Relaxed point defects in Bi3SbTe6 (R3m)

Each is one defect in a periodic cell, named by the atoms that it adds and removes. Nearby atoms may have rearranged, and its site needn't be the most stable one. Unless it was free, the lattice is the bulk crystal's, which may come from another functional.

One Te vacancy (Bi21Sb7Te41), relaxed in r2SCAN+rVV10:
69
Lattice="8.7309 7.5612 0 -10.9136 3.7806 0 -15.2791 1.2602 20.9077" pbc="T T T"
Bi -6.516 3.832 0.038
Bi -2.19 3.793 0.015
Bi 2.196 3.685 0.054
Bi 4.376 7.58 0.078
Bi -4.118 7.839 0.101
Bi -2.302 11.001 0.072
Te -2.14 1.223 1.74
Te -8.791 4.938 1.728
Te 4.424 5.035 1.735
Te -4.322 5.143 1.713
Te 0.019 5.056 1.709
Te 2.153 8.831 1.726
Te -8.764 2.51 4.697
Te -4.375 2.525 4.679
Te -10.919 6.309 4.699
Te -6.561 6.302 4.693
Te -2.187 6.333 4.687
Te 2.178 6.3 4.697
Te -4.349 10.074 4.691
Bi -10.925 3.781 6.43
Bi -6.559 3.783 6.409
Bi -2.193 3.783 6.41
Bi -8.737 7.567 6.431
Bi -4.373 7.561 6.42
Bi -0.01 7.563 6.427
Bi -6.552 11.351 6.406
Te -6.547 1.262 8.483
Te -8.732 5.046 8.491
Te -4.384 5.043 8.483
Te -13.108 5.06 8.475
Te -10.929 8.824 8.486
Te -6.557 8.831 8.487
Te -2.189 8.827 8.485
Bi -13.105 2.524 10.537
Bi -8.738 2.527 10.537
Bi -15.286 6.304 10.537
Bi -10.922 6.309 10.535
Bi -6.559 6.311 10.541
Bi -2.195 6.309 10.542
Bi -8.74 10.083 10.533
Te -15.286 3.786 12.267
Te -10.924 3.786 12.267
Te -6.555 3.785 12.276
Te -13.107 7.569 12.271
Te -8.746 7.567 12.27
Te -4.372 7.58 12.274
Te -10.922 11.349 12.265
Te -8.739 5.017 15.237
Te -10.9 1.27 15.277
Te -17.452 5.003 15.284
Te -13.099 5.051 15.286
Te -15.292 8.844 15.272
Te -10.942 8.831 15.251
Te -6.56 8.836 15.267
Sb -10.875 6.258 16.807
Sb -6.504 6.34 16.873
Sb -13.133 10.09 16.898
Sb -8.716 10.079 16.895
Sb -13.028 2.561 17.005
Sb -15.312 6.221 17.02
Sb -19.662 6.257 16.957
Te -15.293 11.364 18.848
Te -19.649 3.784 18.867
Te -15.271 3.754 18.872
Te -10.885 3.799 18.86
Te -17.474 7.561 18.865
Te -13.133 7.566 18.945
Te -8.771 7.567 18.873
Bi -15.196 8.771 20.777
